Relaxed structures: amorphous SiO2/HfO2 with an oxide layer of 75% Li and 25% Ti

Each slab has the added oxide between SiO2 below and HfO2 above. Learned potentials melted, quenched and relaxed it. DFT then relaxed only its middle, for up to 12 steps.

A slab (Hf24Li6O103Si24Ti2), relaxed in r2SCAN:
159
Lattice="10.5 0 0 0 10.5 0 0 0 28" pbc="T T F"
O 0.076 7.246 5.201
O 2.615 6.814 5.377
O 7.717 6.801 5.73
O 3.907 4.44 5.782
O 1.752 9.341 5.843
O 5.443 2.107 5.868
O 6.523 4.466 5.919
O 3.986 0.092 6.027
O 5.176 6.732 6.019
Si 1.427 7.761 5.953
Si 9.23 7.217 6.13
Si 3.738 6.014 6.209
O 6.92 10.473 6.213
Si 5.208 3.607 6.345
O 9.103 8.836 6.316
Si 5.449 0.635 6.547
Si 6.545 5.991 6.486
Si 2.524 10.424 6.775
O 1.488 1.186 7
Si 8.323 10.082 6.984
O 9.348 0.839 7.186
O 10.342 3.313 7.215
O 9.539 5.99 7.174
O 1.266 7.563 7.569
Si 0.108 1.765 7.695
O 3.376 6.123 7.794
O 5.057 3.62 7.961
Si 10.142 4.735 7.995
O 6.45 5.825 8.137
O 5.37 0.556 8.166
O 2.964 9.984 8.293
O 7.96 9.428 8.41
O 1.083 5.178 8.605
Si 2.001 6.512 8.566
Si 5.653 4.68 9.024
Si 4.172 0.146 9.172
O 9.078 4.692 9.212
O 0.189 1.776 9.327
Si 8.483 8.817 9.849
O 3.653 1.518 9.857
O 6.662 3.967 10
O 4.437 5.159 10.024
O 8.051 7.224 9.987
O 1.959 7.264 9.988
O 10.131 8.721 10.177
O 4.732 9.671 10.34
Si 8.796 5.801 10.358
Si 0.597 7.573 10.847
O 7.841 9.848 10.918
Si 0.266 1.893 10.954
O 10.23 6.226 10.974
O 7.404 2.07 11.185
Si 3.188 1.744 11.39
O 1.655 1.226 11.502
Si 4.127 4.689 11.549
O 0.088 3.35 11.589
Si 7.005 3.658 11.597
O 8.166 4.966 11.608
O 9.72 0.889 11.701
O 3.242 3.327 11.686
Si 8.093 0.726 11.766
Si 4.586 9.711 11.97
O 3.31 5.912 12.225
O 4.079 0.745 12.323
O 5.543 4.247 12.271
O 3.495 8.604 12.34
O 1.162 7.778 12.356
Si 2.682 7.311 12.822
O 5.869 9.33 12.837
O 7.574 3.45 13.239
Hf 9.549 4.009 13.193
Li 0.693 10.458 13.183
O 7.635 0.593 13.283
Si 6.678 10.049 14.084
O 6.221 6.227 14.226
O 2.741 7.087 14.402
Ti 6.499 4.481 14.539
O 9.962 5.336 14.504
O 1.99 0.964 14.596
O 10.009 2.732 14.646
O 10.025 10.411 14.754
O 7.668 9.039 14.873
O 5.645 0.247 15.092
Li 3.794 0.724 15.162
Hf 4.492 6.616 15.321
Ti 0.54 1.277 15.45
O 4.884 4.351 15.427
Li 0.301 6.718 15.497
Li 7.102 7.396 15.587
O 7.742 4.169 15.768
O 5.037 8.338 15.871
Hf 9.706 4.02 16.336
Hf 9.016 9.614 16.374
O 10.063 8.001 16.824
O 0.743 2.731 16.908
O 6.333 6.111 16.921
O 7.472 0.56 17.001
O 3.566 6.075 17.042
O 0.147 0.27 17.146
O 3.857 0.366 17.121
O 0.328 5.479 17.076
Hf 5.688 9.841 17.091
Hf 5.026 4.54 17.512
O 7.488 8.6 17.472
Li 2.001 4.66 17.605
Li 1.988 10.014 17.664
O 3.358 3.444 17.918
O 8.97 2.99 18.072
O 5.828 2.91 18.237
O 1.87 8.312 18.374
Hf 0.233 6.94 18.465
Hf 0.126 1.685 18.584
Hf 3.875 1.689 18.611
Hf 7.403 1.733 18.594
Hf 6.934 7.068 18.571
O 5.17 8.349 18.553
Hf 3.474 7.259 18.711
O 8.845 6.284 19.021
O 5.612 0.533 19.073
O 1.987 0.92 19.092
O 9.024 0.591 19.203
O 5.299 5.748 19.174
O 1.916 5.843 19.169
O 0.195 1.831 20.778
O 3.685 1.831 20.778
O 7.191 1.826 20.776
O 0.198 7.078 20.759
O 3.681 7.079 20.76
O 7.191 7.072 20.757
O 0.193 4.549 20.971
O 3.693 4.55 20.971
O 7.193 4.544 20.962
O 0.196 9.803 20.961
O 3.691 9.803 20.961
O 7.193 9.799 20.955
Hf 1.943 5.666 21.25
Hf 5.444 5.66 21.245
Hf 8.943 5.66 21.245
Hf 1.943 0.422 21.259
Hf 5.443 0.416 21.253
Hf 8.944 0.416 21.254
Hf 0.195 8.326 22.346
Hf 3.691 8.328 22.346
Hf 7.193 8.325 22.341
Hf 0.193 3.079 22.366
Hf 3.693 3.08 22.365
Hf 7.193 3.077 22.361
O 1.942 1.784 22.741
O 5.443 1.781 22.731
O 8.943 1.779 22.733
O 1.942 7.033 22.724
O 5.441 7.032 22.712
O 8.944 7.029 22.713
O 1.943 4.228 22.784
O 5.446 4.226 22.784
O 8.939 4.224 22.783
O 1.943 9.476 22.778
O 5.445 9.472 22.773
O 8.942 9.469 22.771

A slab (Hf24Li6O103Si24Ti2), relaxed in r2SCAN:
159
Lattice="10.5 0 0 0 10.5 0 0 0 28" pbc="T T F"
O 3.533 9.895 5.235
O 1.272 0.677 5.324
O 3.287 2.171 5.291
O 3.229 7.18 5.584
O 9.991 2.781 5.678
Si 2.821 0.724 5.838
O 2.45 4.68 5.801
O 9.232 0.253 6.027
O 5.011 3.895 5.978
Si 0.002 1.269 6.085
O 7.404 2.807 6.134
Si 3.462 3.5 6.197
Si 3.416 8.642 6.265
Si 2.376 6.126 6.496
Si 8.826 3.444 6.606
O 8.62 5.064 6.704
O 0.836 6.633 6.658
Si 6.089 3.212 6.982
O 1.993 8.897 7.061
O 4.726 8.61 7.198
O 7.237 9.408 7.152
Si 8.752 9.887 7.326
O 3.221 0.674 7.444
O 6.768 6.92 7.398
O 9.786 8.64 7.499
O 0.48 1.343 7.644
Si 0.744 7.982 7.588
O 5.498 1.942 7.804
O 3.233 3.182 7.797
Si 7.53 5.58 7.82
Si 6.188 8.374 7.816
O 6.457 4.384 8.033
O 3.021 6.167 8.01
O 9.069 2.975 8.148
Si 3.953 1.817 8.346
O 8.807 0.345 8.646
Si 9.789 1.639 8.705
Li 4.462 4.913 8.953
O 1.008 7.613 9.114
O 8.292 5.881 9.18
Si 2.393 6.867 9.448
O 6.037 8.517 9.413
O 4.081 1.489 9.891
O 3.48 7.953 9.875
O 10.43 1.705 10.178
O 1.998 5.759 10.528
Si 4.981 7.936 10.506
O 4.619 3.918 10.588
O 5.271 6.332 10.625
Si 8.392 5.724 10.787
O 2.241 2.571 11.132
O 9.882 5.136 11.059
Si 3.864 2.526 11.155
O 7.186 4.715 11.255
Si 0.889 1.709 11.506
Si 5.59 4.964 11.478
O 8.216 7.183 11.47
Si 0.768 5.782 11.652
O 5.008 8.807 11.819
O 1.26 0.225 12.084
O 0.427 7.283 12.141
O 4.581 2.252 12.543
O 0.137 2.601 12.625
O 1.334 4.903 12.841
Ti 9.29 7.816 12.839
O 5.122 4.947 12.988
O 9.034 9.505 13.334
Li 7.46 0.148 13.355
Si 4.699 9.117 13.412
O 3.338 10.091 13.513
Si 1.027 3.511 13.644
Si 1.7 10.259 13.65
Li 4.718 0.952 13.928
O 2.501 2.929 13.965
O 5.861 10.036 13.974
O 4.483 7.688 14.089
O 8.645 6.737 14.171
Hf 4.34 3.581 14.27
O 0.936 0.898 14.544
O 1.157 8.973 14.495
O 8.168 1.206 14.782
O 0.284 3.98 15
O 5.289 2.181 15.25
O 3.268 5.115 15.206
Hf 9.668 10.417 15.188
Ti 4.637 6.394 15.373
O 5.954 5.156 15.684
Si 8.556 7.251 15.703
O 9.624 8.424 15.882
O 7.064 7.708 16.204
Li 1.859 1.086 16.349
Hf 6.853 1.419 16.284
Hf 1.518 4.709 16.33
Hf 1.293 8.622 16.731
O 8.911 6.081 16.795
O 3.924 7.073 16.812
O 2.341 2.98 16.899
O 1.103 6.59 16.879
O 0.329 10.452 16.869
O 2.875 9.854 16.951
O 8.293 10.432 16.95
O 7.324 3.031 17.273
Hf 7.193 4.955 17.392
O 5.709 0.17 17.515
Hf 6.973 9.001 17.756
O 0.5 4.506 18.198
O 0.228 8.363 18.465
O 5.703 5.251 18.577
Hf 10.091 6.353 18.578
Hf 4.001 10.011 18.562
O 5.402 8.336 18.691
Hf 9.734 10.45 18.691
O 0.409 1.63 18.831
Hf 1.852 2.929 18.796
Hf 4.163 6.575 18.758
Li 9.314 2.903 18.947
O 2.987 4.906 19.144
O 8.465 5.091 19.067
O 8.294 8.536 19.098
O 8.331 1.222 19.243
O 3.169 1.351 19.15
O 2.985 8.3 19.18
Li 5.65 3.448 19.454
O 4.398 3.126 20.802
O 9.65 3.12 20.819
O 4.399 6.627 20.798
O 9.65 6.622 20.819
O 4.397 10.128 20.802
O 9.649 10.119 20.816
O 1.872 3.126 21
O 7.124 3.128 21.007
O 1.87 6.625 20.996
O 7.126 6.63 21.008
O 1.87 10.123 20.997
O 7.122 10.132 21.009
Hf 2.989 1.375 21.283
Hf 8.241 1.378 21.303
Hf 2.988 4.878 21.283
Hf 8.241 4.878 21.303
Hf 2.988 8.375 21.281
Hf 8.24 8.381 21.301
Hf 0.41 3.122 22.398
Hf 5.651 3.129 22.39
Hf 0.408 6.623 22.398
Hf 5.651 6.63 22.387
Hf 0.408 10.121 22.396
Hf 5.649 10.131 22.39
O 1.56 1.372 22.815
O 4.359 1.382 22.759
O 6.801 1.382 22.825
O 9.618 1.372 22.771
O 1.556 4.877 22.815
O 4.358 4.883 22.757
O 6.798 4.88 22.82
O 9.613 4.871 22.776
O 1.557 8.37 22.815
O 4.358 8.38 22.755
O 6.798 8.382 22.821
O 9.613 8.379 22.775

A slab (Hf24Li6O103Si24Ti2), relaxed in r2SCAN:
159
Lattice="10.5 0 0 0 10.5 0 0 0 28" pbc="T T F"
O 6.418 1.572 5.46
O 6.151 4.342 5.486
O 4.098 6.416 5.462
O 1.29 6.825 5.506
O 8.534 3.008 5.633
O 9.166 7.465 5.606
O 7.341 9.453 5.767
O 0.769 2.7 6.032
Si 6.956 3.012 6.03
O 6.619 6.899 6.038
O 4.811 10.078 6.026
O 10.021 4.987 6.095
Si 5.498 5.743 6.094
Si 6.309 0.128 6.22
Si 10.364 6.546 6.236
Si 2.75 7.057 6.201
Si 7.791 7.989 6.32
Si 9.867 3.431 6.441
O 2.774 8.665 6.431
O 2.642 0.963 6.49
Si 3.431 10.082 6.854
Si 2.055 2.389 6.989
O 3.116 3.634 7.009
O 5.06 5.32 7.6
O 2.64 6.227 7.594
O 6.863 2.955 7.663
O 6.517 0.387 7.805
O 10.346 6.828 7.847
O 8.091 8.083 7.928
O 9.66 3.035 8.016
Si 3.524 4.917 7.953
O 1.585 2.335 8.547
O 3.594 10.123 8.461
Si 6.589 1.735 8.69
Si 9.029 7.041 8.767
O 8.13 5.674 8.941
Si 0.17 2.704 9.222
Li 6.593 8.761 9.32
O 3.358 4.563 9.52
O 1.197 9.923 9.513
O 5.271 1.805 9.626
O 7.747 1.906 9.812
Si 2.712 9.927 9.813
O 10.172 1.481 10.191
O 0.021 4.019 10.186
O 9.731 7.358 10.196
Si 7.111 5.811 10.267
O 5.714 4.997 10.431
O 6.855 7.347 10.455
O 3.216 8.517 10.482
O 5.842 9.817 10.534
Si 5.061 0.657 10.794
O 3.424 0.546 10.881
Si 4.164 4.935 10.885
Li 0.272 10.309 10.923
Si 8.779 1.7 11.01
O 8.115 5.11 11.348
Si 9.528 4.357 11.445
O 3.478 6.265 11.523
Si 10.18 7.026 11.701
Si 2.785 7.699 11.768
Li 6.011 8.31 11.769
O 8.331 0.459 11.911
O 9.1 2.913 12.046
O 1.132 7.681 11.993
O 3.987 3.831 12.065
O 10.425 5.473 12.248
O 5.683 1.079 12.294
O 1.164 0.03 12.498
Li 2.554 1.273 12.475
O 9.086 7.704 12.622
Si 7.018 0.35 12.894
O 3.139 8.373 13.208
O 7.03 9.257 13.28
Si 3.869 3.921 13.707
O 5.42 6.783 13.826
Si 8.353 8.421 13.877
Hf 1.054 9.374 13.947
O 3.012 2.57 14.102
Li 1.147 5.373 14.139
O 3.042 5.231 14.189
O 7.314 1.157 14.276
O 9.497 9.493 14.326
O 5.385 3.878 14.369
O 7.898 4.113 14.655
Hf 3.778 7.138 14.833
O 7.89 7.299 14.912
O 0.542 3.823 15.124
Hf 6.61 5.732 15.076
O 1.483 7.526 15.098
O 1.472 0.307 15.259
Li 8.891 0.555 15.322
Ti 6.547 2.546 15.257
Hf 1.885 2.525 15.773
Hf 9.285 3.923 16.101
O 4.888 5.916 16.228
O 4.179 8.59 16.158
O 5.264 1.905 16.306
O 10.278 1.804 16.649
O 7.833 2.435 16.606
O 9.907 5.804 16.662
O 7.409 5.129 16.926
O 10.002 9.012 16.885
O 3.094 3.598 16.967
Hf 0.807 7.247 17.003
Hf 0.948 10.459 17.218
O 2.44 1.254 17.496
O 2.297 6.17 17.6
O 2.017 8.897 17.83
Hf 4.04 5.398 17.945
O 7.819 0.049 18.049
Hf 4.212 2.053 18.009
Hf 4.023 8.921 18.066
Hf 8.881 1.767 18.238
O 7.636 7.643 18.213
Hf 8.611 5.868 18.294
Ti 8.734 9.016 18.348
O 9.399 3.796 18.371
O 4.825 0.197 18.65
O 5.022 3.757 18.739
O 4.79 7.202 18.704
O 10.251 0.318 18.8
O 10.14 7.267 18.772
O 3.683 2.007 20.354
O 8.933 2.007 20.357
O 3.683 5.51 20.354
O 8.933 5.508 20.356
O 3.684 9.007 20.353
O 8.933 9.006 20.356
O 0.961 2.005 20.556
O 6.212 2.006 20.552
O 0.961 5.504 20.554
O 6.212 5.506 20.551
O 0.962 9.005 20.553
O 6.211 9.007 20.55
Hf 5.101 0.258 20.838
Hf 10.35 0.253 20.841
Hf 5.1 3.757 20.837
Hf 10.349 3.754 20.842
Hf 5.099 7.256 20.836
Hf 10.349 7.254 20.841
Hf 2.436 2.004 21.941
Hf 7.686 2.005 21.941
Hf 2.437 5.503 21.941
Hf 7.686 5.505 21.941
Hf 2.438 9.003 21.94
Hf 7.685 9.006 21.94
O 3.733 0.256 22.31
O 8.982 0.255 22.314
O 3.732 3.756 22.309
O 8.982 3.757 22.315
O 3.733 7.257 22.312
O 8.982 7.256 22.316
O 1.292 0.253 22.366
O 6.54 0.257 22.363
O 1.291 3.754 22.369
O 6.541 3.757 22.365
O 1.293 7.254 22.366
O 6.541 7.257 22.363

A slab (Hf24Li6O103Si24Ti2), relaxed in r2SCAN:
159
Lattice="10.5 0 0 0 10.5 0 0 0 28" pbc="T T F"
O 5.259 4.156 5.424
O 2.559 4.74 5.354
O 4.433 6.752 5.368
O 10.474 4.151 5.691
Si 4.066 5.213 5.802
O 2.59 8.597 5.801
O 5.955 1.586 5.909
O 5.133 9.379 5.864
O 7.864 3.404 6.102
O 10.284 9.016 6.079
Si 4.122 8.143 6.207
Si 6.244 3.152 6.288
Si 1.242 4.993 6.306
O 0.971 6.608 6.337
O 7.634 10.082 6.365
Si 6.064 0.06 6.522
Si 1.165 8.214 6.508
Si 9.262 3.897 6.766
Si 8.955 9.348 7.004
O 3.843 5.244 7.401
O 9.126 5.378 7.408
O 8.441 7.936 7.578
O 5.896 3.523 7.834
O 4.256 7.725 7.805
O 1.379 4.453 7.857
O 5.434 0.229 8.022
O 9.848 2.943 7.981
O 1.408 8.662 8.041
O 6.817 6.023 8.182
O 9.446 10.3 8.218
Si 8.358 6.497 8.258
Si 3.867 6.323 8.595
Si 6.134 4.733 8.895
Si 0.545 3.571 8.955
O 8.219 1.745 9.539
O 2.637 6.776 9.514
Si 1.689 8.113 9.517
Si 8.686 0.188 9.577
O 4.858 5.493 9.591
Si 5.779 10.467 9.588
O 7.283 9.857 9.669
O 8.604 6.477 9.837
O 0.043 4.781 9.937
O 1.192 2.549 10.072
O 6.914 3.982 10.102
O 0.332 7.528 10.101
O 5.765 1.451 10.335
O 2.229 9.318 10.421
O 4.766 9.53 10.398
Si 7.086 2.419 10.458
Si 10.041 6.187 10.501
O 9.654 10.464 10.835
Si 3.48 9.531 11.43
Si 1.133 2.581 11.775
O 7.519 2.351 12.003
O 10.089 3.06 12.072
O 9.956 6.218 12.087
Li 4.967 1.432 12.21
O 2.289 3.629 12.288
O 3.547 0.258 12.433
O 8.081 9.041 12.361
Si 9.399 9.953 12.362
O 3.405 8.225 12.458
O 4.955 3.211 12.647
O 1.253 1.294 12.744
O 0.053 8.887 12.789
Si 8.888 2.369 12.911
Li 2.861 6.372 12.852
Li 6.579 3.971 13.068
Si 0.006 7.3 13.227
O 9.169 0.807 13.283
Si 3.578 3.566 13.338
O 5.609 8.832 13.479
O 1.386 6.822 13.755
Hf 7.338 7.98 13.814
Si 4.105 8.625 13.914
O 8.408 3.457 14.019
O 6.521 6.013 13.984
O 3.656 5.025 14.087
O 9.251 6.955 14.265
Hf 2.055 0.569 14.482
O 3.257 2.48 14.555
Ti 9.261 5.003 14.782
O 3.945 7.347 14.93
O 3.502 9.749 14.915
Li 1.851 5.704 15.111
O 0.303 4.493 15.241
Ti 5.186 5.804 15.151
O 0.779 9.784 15.315
O 7.541 9.034 15.361
O 5.417 4.222 16.058
O 8.358 5.054 16.334
O 2.093 1.499 16.448
Hf 3.743 2.816 16.596
O 5.651 6.937 16.645
O 1.849 7.009 16.656
O 5.612 1.909 16.796
O 8.838 2.347 16.832
Hf 0.425 8.552 16.881
Li 0.065 3.388 16.965
O 9.081 7.645 16.982
Hf 3.719 8.083 16.983
Hf 7.175 3.444 17.104
Hf 7.098 8.445 17.185
O 2.886 4.362 17.394
O 5.164 9.426 17.504
O 2.334 9.388 17.676
O 10.44 10.174 17.969
O 7.506 10.189 18.095
O 0.09 4.837 18.174
Hf 1.796 0.704 18.302
Hf 5.662 0.681 18.347
Hf 9.028 1.061 18.319
Hf 8.957 6.01 18.293
Hf 1.811 5.833 18.356
O 7.328 4.711 18.542
O 3.709 1.685 18.563
Li 5.832 6.014 18.611
O 3.626 7.08 18.686
O 0.307 2.038 18.808
O 7.183 2.08 18.823
O 0.326 7.329 18.811
O 7.32 7.329 18.845
O 1.997 0.829 20.446
O 5.496 0.83 20.446
O 8.999 0.829 20.446
O 1.996 6.08 20.444
O 5.497 6.08 20.444
O 8.998 6.08 20.443
O 1.997 3.355 20.638
O 5.497 3.355 20.64
O 8.995 3.355 20.638
O 1.996 8.607 20.636
O 5.497 8.606 20.639
O 8.996 8.606 20.638
Hf 0.245 2.24 20.927
Hf 3.746 2.24 20.929
Hf 7.246 2.241 20.929
Hf 0.246 7.49 20.926
Hf 3.746 7.491 20.926
Hf 7.246 7.491 20.927
Hf 1.997 4.826 22.027
Hf 5.497 4.827 22.027
Hf 8.996 4.827 22.027
Hf 1.997 10.076 22.028
Hf 5.497 10.077 22.029
Hf 8.998 10.076 22.029
O 0.247 0.871 22.403
O 3.746 0.87 22.404
O 7.246 0.869 22.403
O 0.245 6.121 22.401
O 3.746 6.12 22.401
O 7.248 6.12 22.4
O 0.246 3.679 22.45
O 3.747 3.679 22.453
O 7.246 3.678 22.456
O 0.247 8.928 22.452
O 3.746 8.928 22.453
O 7.247 8.928 22.454

A slab (Hf24Li6O103Si24Ti2), relaxed in r2SCAN:
159
Lattice="10.5 0 0 0 10.5 0 0 0 28" pbc="T T F"
O 8.712 0.802 5.388
O 0.924 1.578 5.502
O 3.072 6.178 5.544
O 3.571 0.845 5.555
O 9.361 3.34 5.63
O 2.744 3.464 5.644
O 8.337 8.736 5.829
O 6.132 10.405 5.786
Si 9.87 1.815 5.967
O 0.664 5.128 5.951
O 8.807 6.131 6.039
O 4.128 8.732 6.014
Si 2.43 1.911 6.072
Si 7.721 10.218 6.131
Si 2.249 4.91 6.192
Si 4.583 10.281 6.313
Si 9.651 4.77 6.373
Si 3.612 7.319 6.6
Si 8.448 7.494 6.87
O 4.711 6.505 7.478
O 9.931 1.533 7.571
O 7.008 7.413 7.564
O 2.352 7.602 7.61
O 2.51 1.845 7.699
O 7.852 10.403 7.744
O 2.392 4.998 7.817
O 4.439 0.126 7.916
O 9.295 4.494 7.946
O 9.434 7.773 8.148
O 7.606 2.42 8.24
O 6.715 4.896 8.328
Si 6.062 6.389 8.338
Si 8.604 1.15 8.425
Si 2.115 6.365 8.648
Si 3.667 1.329 8.717
Si 7.96 3.932 8.699
O 4.771 2.489 9.094
Li 4.019 4.429 9.341
O 0.725 6.526 9.398
Si 10.383 7.93 9.445
O 0.981 9.157 9.374
O 3.234 6.136 9.8
O 5.722 6.93 9.819
O 2.833 0.611 9.92
O 3.631 8.657 9.867
O 8.946 1.152 10.017
Si 2.319 9.573 10.247
O 8.368 3.8 10.258
Si 4.237 7.272 10.42
O 6.657 1.956 10.848
Si 5.264 2.741 10.787
O 9.556 8.063 10.79
O 5.145 4.328 10.891
Si 8.226 2.314 10.973
O 2.024 9.412 11.797
O 4.41 1.875 11.903
O 4.332 7.096 11.984
O 7.634 6.951 12.175
Li 2.474 0.736 12.297
Si 9.099 7.631 12.329
Li 0.167 9.959 12.281
O 8.664 2.373 12.49
O 0.733 1.198 12.614
Hf 6.033 5.916 12.564
O 10.114 6.391 12.739
Li 2.89 8.1 12.82
O 0.494 3.867 13.196
O 6.464 4.17 13.237
O 9.325 8.928 13.228
Si 4.597 1.898 13.57
Si 0.282 2.238 13.69
Si 10.133 5.195 13.817
O 3.6 0.632 13.995
O 3.874 3.265 13.957
O 6.042 1.688 14.243
Hf 7.685 3.002 14.233
O 5.74 6.821 14.289
O 8.752 4.709 14.39
O 3.305 6.04 14.478
O 3.701 8.612 14.525
Hf 2.362 4.293 14.606
Li 9.088 10.229 14.565
O 9.548 1.838 14.726
O 1.406 2.378 14.941
O 0.675 5.552 15.003
Si 4.343 7.147 15.004
Si 3.309 10.058 15.191
O 1.784 10.062 15.768
O 7.552 2.977 16.356
O 2.385 4.242 16.542
O 4.277 10.334 16.489
O 4.576 7.279 16.618
O 7.135 7.773 16.647
O 9.796 0.021 16.664
Hf 0.369 1.826 16.654
O 1.877 7.242 16.797
O 9.866 7.216 16.829
O 6.842 0.2 16.937
O 5.018 3.512 16.898
O 10.174 3.699 16.899
Hf 0.691 5.547 17.134
Hf 0.608 8.838 17.079
Ti 6.141 2.067 17.191
Li 5.791 5.416 17.156
Ti 6.06 8.987 17.319
O 2.071 1.747 17.777
O 7.421 5.374 18.039
Hf 8.553 3.741 18.181
Hf 3.481 3.764 18.188
Hf 8.372 7.157 18.197
Hf 3.273 0.208 18.284
Hf 8.459 0.181 18.3
Hf 3.275 7.137 18.266
O 2.05 9.106 18.454
O 9.808 1.818 18.594
O 7.251 2.084 18.638
O 2.076 5.45 18.624
O 4.58 1.82 18.68
O 4.575 5.47 18.675
O 9.831 5.464 18.724
O 4.624 8.914 18.691
O 7.265 8.966 18.748
O 9.82 8.999 18.708
O 3.442 0.193 20.362
O 8.695 0.187 20.361
O 3.443 3.68 20.353
O 8.697 3.699 20.353
O 3.448 7.169 20.359
O 8.7 7.198 20.351
O 5.972 3.689 20.541
O 5.973 7.186 20.542
O 0.721 0.189 20.567
O 5.967 0.19 20.556
O 0.72 3.691 20.554
O 0.727 7.192 20.551
Hf 4.851 1.941 20.843
Hf 10.108 1.942 20.845
Hf 4.852 5.436 20.837
Hf 10.107 5.444 20.838
Hf 4.859 8.935 20.84
Hf 10.108 8.939 20.85
Hf 7.439 0.191 21.941
Hf 2.192 3.687 21.942
Hf 7.436 3.694 21.933
Hf 2.191 7.183 21.944
Hf 7.441 7.189 21.933
Hf 2.192 0.187 21.95
O 3.482 1.94 22.319
O 8.728 1.948 22.307
O 3.481 5.427 22.313
O 8.728 5.448 22.304
O 3.483 8.931 22.307
O 8.731 8.94 22.316
O 1.041 1.942 22.375
O 6.289 1.946 22.366
O 1.038 5.442 22.371
O 6.287 5.44 22.362
O 1.043 8.934 22.381
O 6.292 8.937 22.365

A slab (Hf24Li6O103Si24Ti2), relaxed in r2SCAN:
159
Lattice="10.5 0 0 0 10.5 0 0 0 28" pbc="T T F"
O 4.519 5.859 5.292
O 6.736 7.377 5.431
O 4.384 8.617 5.394
O 4.951 3.143 5.627
O 5.227 0.574 5.829
O 8.844 5.83 5.77
Si 5.155 7.275 5.815
O 8.979 3.137 5.968
O 2.621 10.382 6.081
O 0.638 4.596 6.226
Si 4.517 4.554 6.283
Si 4.161 9.939 6.301
Si 8.043 7.101 6.366
O 9.036 8.365 6.428
O 8.569 0.456 6.475
O 1.422 2.11 6.536
Si 9.541 4.578 6.485
Si 5.426 1.963 6.644
Si 8.461 1.982 6.99
O 3.075 4.313 6.977
Si 1.598 0.597 7.117
Si 1.624 3.633 7.09
O 6.899 2.22 7.209
Si 9.264 9.726 7.265
O 0.322 10.137 7.309
O 5.689 4.797 7.39
O 5.017 7.252 7.442
O 7.51 6.721 7.864
O 4.37 9.854 7.94
O 4.508 1.939 7.998
O 9.303 4.631 8.119
Si 6.006 6.187 8.163
O 9.339 2.092 8.372
O 2.257 0.732 8.595
O 1.1 3.578 8.643
O 8.564 9.489 8.732
Si 3.866 0.668 8.781
Si 10.008 3.449 9.004
O 5.649 5.947 9.695
O 4.25 0.406 10.305
Li 8.748 5.399 10.324
Si 8.718 9.524 10.343
Li 1.711 4.116 10.414
O 9.9 3.862 10.513
O 9.622 8.285 10.848
O 7.168 9.472 10.777
O 9.338 0.373 10.986
O 2.525 2.684 11.088
Si 5.197 6.063 11.268
O 3.566 6.162 11.512
O 5.601 7.576 11.625
O 1.073 6.734 11.731
Si 4.577 0.794 11.825
O 5.344 2.158 11.939
O 6.038 4.909 12.01
O 8.991 6.05 12.041
Si 6.381 8.889 12.049
Si 10.033 7.261 12.071
Si 9.442 1.189 12.379
O 8.42 2.453 12.382
Li 9.62 4.25 12.412
Si 2.508 7.027 12.436
O 0.476 1.686 12.54
Si 2.023 2.197 12.47
O 5.351 10.043 12.533
O 2.701 8.656 12.641
O 3.113 0.75 12.776
Hf 6.691 3.178 13.028
O 7.471 8.387 13.118
Li 7.203 6.185 13.232
O 10.17 8 13.521
O 9.134 0.293 13.729
O 2.248 3.181 13.709
Si 2.718 9.852 13.763
O 2.527 6.473 13.974
O 5.434 6.354 14.113
O 7.747 4.438 14.262
O 6.307 1.862 14.44
O 1.369 10.332 14.467
O 10.322 4.999 14.604
Ti 8.599 8.458 14.553
Li 0.786 6.804 14.923
O 3.742 9.553 14.977
Ti 4.094 6.208 15.057
Si 8.814 5.181 15.211
O 8.383 6.781 15.175
Hf 10.271 0.634 15.364
Hf 1.507 3.968 15.371
O 7.37 9.447 15.512
O 0.238 2.458 15.562
O 3.817 4.44 15.553
Hf 6.684 0.75 15.942
O 9.855 9.063 16.175
O 8.519 1.321 16.492
O 1.558 5.718 16.505
O 4.598 7.253 16.613
O 8.719 4.842 16.796
O 1.762 8.315 16.942
Hf 3.701 9.059 16.947
O 2.317 2.913 16.994
O 5.442 2.044 17.106
Li 7.097 8.516 17.16
O 5.532 9.875 17.254
Hf 4.267 3.763 17.375
Si 0.396 9.083 17.425
O 0.559 0.232 17.536
O 5.856 4.875 17.725
O 3.239 0.149 18.184
Hf 1.641 6.455 18.306
Hf 1.849 1.666 18.429
Hf 8.689 1.819 18.455
O 3.409 5.337 18.521
Hf 5.155 6.538 18.476
O 7.18 7.099 18.596
Hf 5.166 0.86 18.655
Hf 8.498 5.389 18.65
O 7.183 0.591 18.772
O 10.449 5.553 18.806
O 0.166 8.288 18.814
O 7.641 3.388 18.937
O 3.692 8.028 18.904
O 0.079 2.536 18.967
O 3.741 2.539 19.036
O 1.899 1.579 20.6
O 5.391 1.577 20.601
O 8.886 1.577 20.602
O 1.895 6.835 20.575
O 5.389 6.83 20.579
O 8.887 6.832 20.576
O 1.896 4.106 20.785
O 5.391 4.103 20.796
O 8.892 4.103 20.791
O 1.898 9.362 20.773
O 5.401 9.36 20.776
O 8.896 9.36 20.774
Hf 0.144 2.991 21.083
Hf 3.643 2.988 21.087
Hf 7.141 2.989 21.088
Hf 0.146 8.245 21.054
Hf 3.647 8.243 21.055
Hf 7.146 8.242 21.058
Hf 1.899 0.321 22.177
Hf 5.398 0.321 22.18
Hf 8.896 0.321 22.179
Hf 1.895 5.583 22.164
Hf 5.391 5.583 22.171
Hf 8.893 5.583 22.166
O 0.142 6.875 22.525
O 3.641 6.875 22.533
O 7.14 6.876 22.534
O 0.145 1.617 22.553
O 3.645 1.615 22.562
O 7.14 1.617 22.563
O 0.145 4.436 22.6
O 3.64 4.433 22.608
O 7.143 4.436 22.606
O 0.147 9.673 22.592
O 3.649 9.671 22.592
O 7.15 9.672 22.597
